Relaxed surfaces of Ag4TeSe5 (I4/m)

Miller indices refer to the conventional cell with roughly a = 9.0 Å, c = 5.6 Å. A slab's termination, or an adsorbate's site, needn't be the most stable one. Unless it was free, the lattice is the bulk crystal's, which may come from another functional.

A (001) slab with SeTe beyond the crystal's formula (36 Ag, 46 Se and 10 Te atoms), relaxed in r2SCAN:
92
Lattice="8.8767 0 0 0 17.7533 0 0 0 25.4991" pbc="T T F"
Te 0 0 7.126
Te 0 8.877 7.078
Se 4.404 4.232 7.217
Se 4.473 13.522 7.217
Se 6.176 0.781 7.324
Ag 3.477 1.736 7.295
Se 0.756 2.659 7.3
Ag 7.123 3.583 7.288
Ag 1.928 5.205 7.324
Se 8.411 6.118 7.287
Se 0.466 11.635 7.287
Ag 6.949 12.548 7.324
Ag 1.754 14.17 7.288
Se 8.121 15.094 7.3
Ag 5.4 16.017 7.295
Se 2.701 16.973 7.324
Se 0 8.877 9.679
Se 0 0 9.887
Te 4.497 4.47 9.859
Ag 7.994 6.232 9.94
Ag 0.883 11.521 9.94
Te 4.38 13.284 9.859
Ag 6.233 0.905 9.991
Ag 0.939 2.691 9.973
Ag 2.66 7.982 9.99
Ag 6.217 9.771 9.99
Ag 7.937 15.062 9.973
Ag 2.644 16.848 9.991
Se 7.167 3.623 10.14
Se 1.858 5.398 10.113
Se 5.293 7.189 10.076
Se 3.584 10.564 10.076
Se 7.018 12.355 10.113
Se 1.71 14.13 10.14
Se 3.62 1.801 10.184
Se 5.257 15.952 10.184
Te 0 0 12.75
Se 6.224 0.792 12.75
Ag 3.531 1.871 12.75
Se 0.789 2.672 12.75
Ag 7.047 3.534 12.75
Se 4.462 4.505 12.75
Ag 1.921 5.427 12.75
Se 8.195 6.201 12.75
Ag 5.354 7.04 12.75
Se 2.658 8.211 12.75
Te 0 8.877 12.75
Se 6.219 9.542 12.75
Ag 3.523 10.713 12.75
Se 0.682 11.553 12.75
Ag 6.955 12.327 12.75
Se 4.415 13.248 12.75
Ag 1.83 14.22 12.75
Se 8.088 15.082 12.75
Ag 5.345 15.882 12.75
Se 2.653 16.961 12.75
Se 3.62 1.801 15.315
Se 5.257 15.952 15.315
Se 7.167 3.623 15.359
Se 1.858 5.398 15.386
Se 5.293 7.189 15.423
Se 3.584 10.564 15.423
Se 7.018 12.355 15.386
Se 1.71 14.13 15.359
Ag 6.233 0.905 15.509
Ag 0.939 2.691 15.526
Ag 2.66 7.982 15.509
Ag 6.217 9.771 15.509
Ag 7.937 15.062 15.526
Ag 2.644 16.848 15.509
Se 0 0 15.612
Te 4.497 4.47 15.64
Ag 7.994 6.232 15.559
Ag 0.883 11.521 15.559
Te 4.38 13.284 15.64
Se 0 8.877 15.82
Se 6.176 0.781 18.176
Ag 3.477 1.736 18.204
Se 0.756 2.659 18.199
Ag 7.123 3.583 18.211
Ag 1.928 5.205 18.175
Se 8.411 6.118 18.213
Se 0.466 11.635 18.213
Ag 6.949 12.548 18.175
Ag 1.754 14.17 18.211
Se 8.121 15.094 18.199
Ag 5.4 16.017 18.204
Se 2.701 16.973 18.176
Se 4.404 4.232 18.282
Se 4.473 13.522 18.282
Te 0 0 18.373
Te 0 8.877 18.421

A (001) slab with Se8Te2 beyond the crystal's formula (32 Ag, 48 Se and 10 Te atoms), relaxed in r2SCAN:
90
Lattice="12.5535 0 0 0 12.5535 0 0 0 25.4991" pbc="T T F"
Te 0 0 7.136
Te 6.277 6.277 7.136
Se 0 6.277 7.216
Se 11.453 2.696 7.332
Ag 1.296 3.783 7.272
Ag 10.06 4.98 7.272
Se 3.581 5.176 7.332
Se 8.973 7.378 7.332
Ag 2.494 7.573 7.272
Ag 11.257 8.771 7.272
Se 1.101 9.858 7.332
Se 2.38 1.419 7.358
Se 7.696 3.897 7.358
Se 4.857 8.657 7.358
Se 10.174 11.134 7.358
Se 0 0 9.855
Te 6.277 0 9.923
Te 0 6.277 9.942
Se 6.277 6.277 9.855
Ag 2.536 1.227 9.963
Ag 11.344 2.513 9.982
Ag 7.504 3.741 9.963
Ag 3.763 5.067 9.982
Ag 8.79 7.487 9.982
Ag 5.049 8.812 9.963
Ag 1.21 10.04 9.982
Ag 10.018 11.326 9.963
Se 8.748 1.292 10.178
Se 4.984 2.471 10.178
Se 1.358 3.811 10.194
Se 10.087 4.918 10.194
Se 2.466 7.635 10.194
Se 11.195 8.743 10.194
Se 7.569 10.083 10.178
Se 3.806 11.261 10.178
Te 0 0 12.75
Se 6.277 0 12.75
Ag 8.776 1.192 12.75
Se 2.444 1.319 12.75
Se 11.243 2.43 12.75
Ag 5.085 2.499 12.75
Ag 1.201 3.797 12.75
Se 7.596 3.833 12.75
Se 3.847 4.966 12.75
Ag 10.073 5.076 12.75
Se 0 6.277 12.75
Te 6.277 6.277 12.75
Ag 2.48 7.477 12.75
Se 8.707 7.588 12.75
Se 4.958 8.72 12.75
Ag 11.353 8.757 12.75
Se 1.311 10.124 12.75
Ag 7.469 10.054 12.75
Se 10.11 11.234 12.75
Ag 3.778 11.361 12.75
Se 8.748 1.292 15.321
Se 4.984 2.471 15.321
Se 1.358 3.811 15.305
Se 10.087 4.918 15.305
Se 2.466 7.635 15.305
Se 11.195 8.743 15.305
Se 7.569 10.083 15.321
Se 3.806 11.261 15.321
Ag 2.536 1.227 15.536
Ag 11.344 2.513 15.517
Ag 7.504 3.741 15.536
Ag 3.763 5.067 15.517
Ag 8.79 7.487 15.517
Ag 5.049 8.812 15.536
Ag 1.21 10.04 15.517
Ag 10.018 11.326 15.536
Se 0 0 15.644
Te 6.277 0 15.576
Te 0 6.277 15.557
Se 6.277 6.277 15.644
Se 2.38 1.419 18.142
Se 7.696 3.897 18.142
Se 4.857 8.657 18.142
Se 10.174 11.134 18.142
Se 11.453 2.696 18.167
Ag 1.296 3.783 18.227
Ag 10.06 4.98 18.227
Se 3.581 5.176 18.167
Se 8.973 7.378 18.167
Ag 2.494 7.573 18.227
Ag 11.257 8.771 18.227
Se 1.101 9.858 18.167
Se 0 6.277 18.284
Te 0 0 18.363
Te 6.277 6.277 18.363

A (001) slab with Se2 beyond the crystal's formula (16 Ag, 22 Se and 4 Te atoms), relaxed in r2SCAN:
42
Lattice="8.8767 0 0 0 8.8767 0 0 0 28.2739" pbc="T T F"
Se 0 0 7.077
Te 0 0 9.436
Se 4.438 4.438 10.024
Se 6.112 0.9 10.055
Ag 3.494 1.788 10.089
Se 0.9 2.764 10.055
Ag 7.089 3.494 10.089
Ag 1.788 5.383 10.089
Se 7.976 6.112 10.055
Ag 5.383 7.089 10.089
Se 2.764 7.976 10.055
Se 0 0 12.725
Ag 6.286 0.926 12.655
Ag 0.926 2.59 12.655
Ag 7.951 6.286 12.655
Ag 2.59 7.951 12.655
Te 4.438 4.438 12.78
Se 3.679 1.773 12.988
Se 7.104 3.679 12.988
Se 1.773 5.198 12.988
Se 5.198 7.104 12.988
Se 6.211 0.759 15.286
Se 0.759 2.665 15.286
Se 8.117 6.211 15.286
Se 2.665 8.117 15.286
Te 0 0 15.494
Se 4.438 4.438 15.549
Ag 3.513 1.848 15.618
Ag 7.029 3.513 15.618
Ag 1.848 5.364 15.618
Ag 5.364 7.029 15.618
Se 0 0 18.25
Ag 6.226 0.944 18.185
Se 3.538 1.674 18.219
Ag 0.944 2.651 18.185
Se 7.203 3.538 18.219
Se 1.674 5.339 18.219
Ag 7.932 6.226 18.185
Se 5.339 7.203 18.219
Ag 2.651 7.932 18.185
Te 4.438 4.438 18.837
Se 4.438 4.438 21.197

A (001) slab with Ag4Se6 beyond the crystal's formula (36 Ag, 46 Se and 8 Te atoms), relaxed in r2SCAN:
90
Lattice="8.8767 0 0 0 17.7533 0 0 0 25.4991" pbc="T T F"
Te 0 0 6.64
Se 6.275 0.861 7.24
Se 4.321 4.199 7.22
Se 4.556 13.554 7.22
Se 2.602 16.893 7.24
Ag 3.468 1.669 7.309
Se 0.791 2.471 7.301
Ag 7.134 3.46 7.292
Ag 1.829 5.036 7.332
Se 8.297 5.79 7.338
Se 0.58 11.963 7.338
Ag 7.048 12.717 7.332
Ag 1.743 14.294 7.292
Se 8.086 15.283 7.301
Ag 5.409 16.084 7.309
Te 4.48 4.465 9.861
Ag 7.972 6.261 9.921
Ag 0.905 11.492 9.921
Te 4.397 13.288 9.861
Se 0 0 10.033
Ag 6.301 0.913 9.957
Ag 0.962 2.611 9.986
Se 5.199 7.181 10.045
Ag 2.607 7.977 9.988
Se 0 8.877 9.955
Ag 6.269 9.777 9.988
Se 3.678 10.572 10.045
Ag 7.915 15.142 9.986
Ag 2.575 16.841 9.957
Se 1.847 5.311 10.12
Se 7.03 12.443 10.12
Se 3.688 1.751 10.169
Se 7.19 3.657 10.178
Se 1.687 14.096 10.178
Se 5.188 16.002 10.169
Te 0 0 12.75
Se 6.237 0.824 12.75
Ag 3.555 1.833 12.75
Se 0.837 2.655 12.75
Ag 7.055 3.511 12.75
Se 4.442 4.502 12.75
Ag 1.901 5.418 12.75
Se 8.144 6.207 12.75
Ag 5.342 7.049 12.75
Se 2.663 8.187 12.75
Te 0 8.877 12.75
Se 6.214 9.566 12.75
Ag 3.534 10.704 12.75
Se 0.732 11.546 12.75
Ag 6.975 12.336 12.75
Se 4.435 13.251 12.75
Ag 1.822 14.242 12.75
Se 8.04 15.098 12.75
Ag 5.321 15.92 12.75
Se 2.64 16.929 12.75
Se 3.688 1.751 15.331
Se 7.19 3.657 15.321
Se 1.687 14.096 15.321
Se 5.188 16.002 15.331
Se 1.847 5.311 15.379
Se 7.03 12.443 15.379
Se 0 0 15.466
Ag 6.301 0.913 15.542
Ag 0.962 2.611 15.513
Se 5.199 7.181 15.454
Ag 2.607 7.977 15.512
Se 0 8.877 15.544
Ag 6.269 9.777 15.512
Se 3.678 10.572 15.454
Ag 7.915 15.142 15.513
Ag 2.575 16.841 15.542
Te 4.48 4.465 15.638
Ag 7.972 6.261 15.579
Ag 0.905 11.492 15.579
Te 4.397 13.288 15.638
Ag 3.468 1.669 18.191
Se 0.791 2.471 18.198
Ag 7.134 3.46 18.207
Ag 1.829 5.036 18.167
Se 8.297 5.79 18.161
Se 0.58 11.963 18.161
Ag 7.048 12.717 18.167
Ag 1.743 14.294 18.207
Se 8.086 15.283 18.198
Ag 5.409 16.084 18.191
Se 6.275 0.861 18.259
Se 4.321 4.199 18.279
Se 4.556 13.554 18.279
Se 2.602 16.893 18.259
Te 0 0 18.859

A (001) slab with Se4Te2 beyond the crystal's formula (32 Ag, 44 Se and 10 Te atoms), relaxed in r2SCAN:
86
Lattice="12.5535 0 0 0 12.5535 0 0 0 28.2739" pbc="T T F"
Te 0 0 7.226
Se 2.442 0.995 7.553
Se 10.111 11.558 7.553
Te 0 6.277 9.618
Se 0 0 9.824
Te 6.277 0 9.795
Se 8.674 1.547 9.964
Se 10.087 4.985 10.037
Se 6.277 6.277 10.047
Se 2.466 7.568 10.037
Se 3.879 11.007 9.964
Ag 2.504 1.134 10.061
Se 4.913 2.493 10.074
Ag 11.32 2.552 10.105
Ag 7.416 3.823 10.086
Se 1.261 3.864 10.058
Ag 3.716 5.064 10.097
Ag 8.838 7.49 10.097
Ag 5.138 8.731 10.086
Se 11.293 8.69 10.058
Ag 1.234 10.002 10.105
Se 7.641 10.06 10.074
Ag 10.05 11.42 10.061
Se 6.277 0 12.616
Ag 8.793 1.225 12.659
Se 2.459 1.293 12.688
Ag 5.089 2.531 12.675
Ag 1.202 3.794 12.666
Ag 10.064 5.08 12.662
Se 0 6.277 12.656
Ag 2.489 7.473 12.662
Ag 11.352 8.759 12.666
Ag 7.465 10.023 12.675
Ag 3.761 11.328 12.659
Se 10.094 11.261 12.688
Te 6.277 6.277 12.846
Te 0 0 12.864
Se 11.201 2.415 12.967
Se 7.626 3.815 12.978
Se 3.84 4.973 12.958
Se 8.714 7.581 12.958
Se 4.927 8.738 12.978
Se 1.352 10.139 12.967
Se 4.925 2.415 15.307
Se 1.35 3.815 15.296
Se 10.116 4.973 15.316
Se 2.437 7.581 15.316
Se 11.204 8.738 15.296
Se 7.629 10.139 15.307
Te 6.277 0 15.409
Te 0 6.277 15.428
Ag 2.516 1.225 15.614
Se 8.736 1.293 15.586
Ag 11.366 2.531 15.599
Ag 7.479 3.794 15.608
Ag 3.788 5.08 15.612
Se 6.277 6.277 15.618
Ag 8.766 7.473 15.612
Ag 5.075 8.759 15.608
Ag 1.188 10.023 15.599
Se 3.818 11.261 15.586
Ag 10.038 11.328 15.614
Se 0 0 15.658
Ag 8.78 1.134 18.213
Se 11.189 2.493 18.2
Ag 5.043 2.552 18.169
Ag 1.139 3.823 18.187
Se 7.538 3.864 18.216
Se 3.811 4.985 18.236
Ag 9.992 5.064 18.177
Se 0 6.277 18.227
Ag 2.561 7.49 18.177
Se 8.743 7.568 18.236
Se 5.016 8.69 18.216
Ag 11.414 8.731 18.187
Ag 7.51 10.002 18.169
Se 1.364 10.06 18.2
Ag 3.773 11.42 18.213
Se 2.397 1.547 18.31
Se 10.156 11.007 18.31
Se 6.277 0 18.45
Te 0 0 18.479
Te 6.277 6.277 18.656
Se 8.719 0.995 20.721
Se 3.835 11.558 20.721
Te 6.277 0 21.048

A (001) slab (12 Ag, 15 Se and 3 Te atoms), relaxed in RPBE:
30
Lattice="9.0938 0 0 0 9.0938 0 0 0 20.0443" pbc="T T F"
Te 0 0 7.151
Ag 3.514 1.921 7.245
Ag 7.173 3.514 7.245
Se 4.547 4.547 7.164
Ag 1.921 5.58 7.245
Ag 5.58 7.173 7.245
Se 6.352 0.738 7.361
Se 0.738 2.742 7.361
Se 8.356 6.352 7.361
Se 2.742 8.356 7.361
Se 0 0 10.022
Ag 6.381 0.905 10.022
Se 3.788 1.845 10.022
Ag 0.905 2.713 10.022
Se 7.249 3.788 10.022
Te 4.547 4.547 10.022
Se 1.845 5.306 10.022
Ag 8.189 6.381 10.022
Se 5.306 7.249 10.022
Ag 2.713 8.189 10.022
Se 6.352 0.738 12.683
Se 0.738 2.742 12.683
Se 8.356 6.352 12.683
Se 2.742 8.356 12.683
Ag 3.514 1.921 12.799
Ag 7.173 3.514 12.799
Ag 1.921 5.58 12.799
Ag 5.58 7.173 12.799
Te 0 0 12.893
Se 4.547 4.547 12.881

A (001) slab with C added as an adsorbate (12 Ag, 1 C, 15 Se and 3 Te atoms), relaxed in RPBE with the first 20 atoms held:
31
Lattice="9.0938 0 0 0 9.0938 0 0 0 20.0443" pbc="T T F"
Te 0 0 5.901
Se 4.547 4.547 5.914
Ag 3.514 1.921 5.995
Ag 7.173 3.514 5.995
Ag 1.921 5.58 5.995
Ag 5.58 7.173 5.995
Se 6.352 0.738 6.111
Se 0.738 2.742 6.111
Se 8.356 6.352 6.111
Se 2.742 8.356 6.111
Se 0 0 8.772
Ag 6.381 0.905 8.772
Se 3.788 1.845 8.772
Ag 0.905 2.713 8.772
Se 7.249 3.788 8.772
Te 4.547 4.547 8.772
Se 1.845 5.306 8.772
Ag 8.189 6.381 8.772
Se 5.306 7.249 8.772
Ag 2.713 8.189 8.772
Ag 2.611 1.99 11.236
Ag 1.481 4.58 11.315
Se 6.454 0.43 11.445
Se 2.783 8.444 11.418
Se 8.4 6.282 11.464
Se 4.307 4.84 11.655
Ag 5.388 7.179 11.662
Te 0.104 8.721 11.686
Ag 5.54 2.693 11.971
C 1.485 3.009 12.766
Se 1.089 2.862 14.429

A (001) slab with C added as an adsorbate (12 Ag, 1 C, 15 Se and 3 Te atoms), relaxed in RPBE with the first 20 atoms held:
31
Lattice="9.0938 0 0 0 9.0938 0 0 0 20.0443" pbc="T T F"
Te 0 0 5.901
Se 4.547 4.547 5.914
Ag 3.514 1.921 5.995
Ag 7.173 3.514 5.995
Ag 1.921 5.58 5.995
Ag 5.58 7.173 5.995
Se 6.352 0.738 6.111
Se 0.738 2.742 6.111
Se 8.356 6.352 6.111
Se 2.742 8.356 6.111
Se 0 0 8.772
Ag 6.381 0.905 8.772
Se 3.788 1.845 8.772
Ag 0.905 2.713 8.772
Se 7.249 3.788 8.772
Te 4.547 4.547 8.772
Se 1.845 5.306 8.772
Ag 8.189 6.381 8.772
Se 5.306 7.249 8.772
Ag 2.713 8.189 8.772
Ag 1.982 6.156 11.254
Se 6.37 1.196 11.418
Se 8.212 6.258 11.408
Se 1.099 2.593 11.506
Ag 7.405 3.69 11.557
Se 4.448 4.875 11.581
Ag 5.735 7.424 11.601
Te 0.273 0.084 11.745
Ag 3.821 2.222 11.737
C 2.11 8.118 12.092
Se 3.614 8.842 12.776

A (001) slab (12 Ag, 15 Se and 3 Te atoms), relaxed in RPBE with the first 20 atoms held:
30
Lattice="9.0938 0 0 0 9.0938 0 0 0 20.0443" pbc="T T F"
Te 0 0 5.901
Se 4.547 4.547 5.914
Ag 3.514 1.921 5.995
Ag 7.173 3.514 5.995
Ag 1.921 5.58 5.995
Ag 5.58 7.173 5.995
Se 6.352 0.738 6.111
Se 0.738 2.742 6.111
Se 8.356 6.352 6.111
Se 2.742 8.356 6.111
Se 0 0 8.772
Ag 6.381 0.905 8.772
Se 3.788 1.845 8.772
Ag 0.905 2.713 8.772
Se 7.249 3.788 8.772
Te 4.547 4.547 8.772
Se 1.845 5.306 8.772
Ag 8.189 6.381 8.772
Se 5.306 7.249 8.772
Ag 2.713 8.189 8.772
Ag 2.586 6.483 11.04
Se 0.635 2.682 11.445
Se 7.849 6.444 11.412
Se 6.573 0.94 11.536
Te 9.048 0.08 11.644
Ag 3.446 1.9 11.59
Ag 7.191 3.674 11.595
Se 4.547 4.336 11.6
Ag 5.468 7.48 11.725
Se 3.183 8.531 12.479

A (001) slab with O added as an adsorbate (12 Ag, 1 O, 15 Se and 3 Te atoms), relaxed in RPBE with the first 20 atoms held:
31
Lattice="9.0938 0 0 0 9.0938 0 0 0 20.0443" pbc="T T F"
Te 0 0 5.901
Se 4.547 4.547 5.914
Ag 3.514 1.921 5.995
Ag 7.173 3.514 5.995
Ag 1.921 5.58 5.995
Ag 5.58 7.173 5.995
Se 6.352 0.738 6.111
Se 0.738 2.742 6.111
Se 8.356 6.352 6.111
Se 2.742 8.356 6.111
Se 0 0 8.772
Ag 6.381 0.905 8.772
Se 3.788 1.845 8.772
Ag 0.905 2.713 8.772
Se 7.249 3.788 8.772
Te 4.547 4.547 8.772
Se 1.845 5.306 8.772
Ag 8.189 6.381 8.772
Se 5.306 7.249 8.772
Ag 2.713 8.189 8.772
Se 6.311 0.789 11.437
Se 0.42 2.653 11.371
Se 8.412 6.256 11.434
Se 2.724 8.42 11.441
Ag 5.667 7.265 11.528
Ag 3.797 1.998 11.641
Ag 7.087 3.69 11.641
Se 4.657 4.754 11.63
Ag 2.057 5.688 11.625
Te 0.047 8.937 11.674
O 1.793 3.264 12.255

A (001) slab with O added as an adsorbate (12 Ag, 1 O, 15 Se and 3 Te atoms), relaxed in RPBE with the first 20 atoms held:
31
Lattice="9.0938 0 0 0 9.0938 0 0 0 20.0443" pbc="T T F"
Te 0 0 5.901
Se 4.547 4.547 5.914
Ag 3.514 1.921 5.995
Ag 7.173 3.514 5.995
Ag 1.921 5.58 5.995
Ag 5.58 7.173 5.995
Se 6.352 0.738 6.111
Se 0.738 2.742 6.111
Se 8.356 6.352 6.111
Se 2.742 8.356 6.111
Se 0 0 8.772
Ag 6.381 0.905 8.772
Se 3.788 1.845 8.772
Ag 0.905 2.713 8.772
Se 7.249 3.788 8.772
Te 4.547 4.547 8.772
Se 1.845 5.306 8.772
Ag 8.189 6.381 8.772
Se 5.306 7.249 8.772
Ag 2.713 8.189 8.772
Se 8.443 5.868 11.38
Se 2.806 8.502 11.449
Se 6.378 1.024 11.451
Se 0.73 2.663 11.481
Ag 2.084 5.851 11.499
Ag 3.474 2.068 11.559
Ag 7.114 3.581 11.62
Ag 5.296 7.422 11.629
Te 8.946 0.223 11.735
Se 4.51 4.57 11.656
O 7.621 7.169 12.246

A (001) slab with O added as an adsorbate (12 Ag, 1 O, 15 Se and 3 Te atoms), relaxed in RPBE with the first 20 atoms held:
31
Lattice="9.0938 0 0 0 9.0938 0 0 0 20.0443" pbc="T T F"
Te 0 0 5.901
Se 4.547 4.547 5.914
Ag 3.514 1.921 5.995
Ag 7.173 3.514 5.995
Ag 1.921 5.58 5.995
Ag 5.58 7.173 5.995
Se 6.352 0.738 6.111
Se 0.738 2.742 6.111
Se 8.356 6.352 6.111
Se 2.742 8.356 6.111
Se 0 0 8.772
Ag 6.381 0.905 8.772
Se 3.788 1.845 8.772
Ag 0.905 2.713 8.772
Se 7.249 3.788 8.772
Te 4.547 4.547 8.772
Se 1.845 5.306 8.772
Ag 8.189 6.381 8.772
Se 5.306 7.249 8.772
Ag 2.713 8.189 8.772
Se 6.336 0.75 11.427
Se 0.753 2.767 11.428
Se 8.352 6.331 11.426
Se 2.772 8.349 11.427
Ag 3.522 1.915 11.559
Ag 7.19 3.519 11.561
Se 4.554 4.549 11.608
Ag 1.919 5.581 11.558
Ag 5.584 7.186 11.56
Te 0.004 0.001 11.878
O 0.008 0.002 13.703
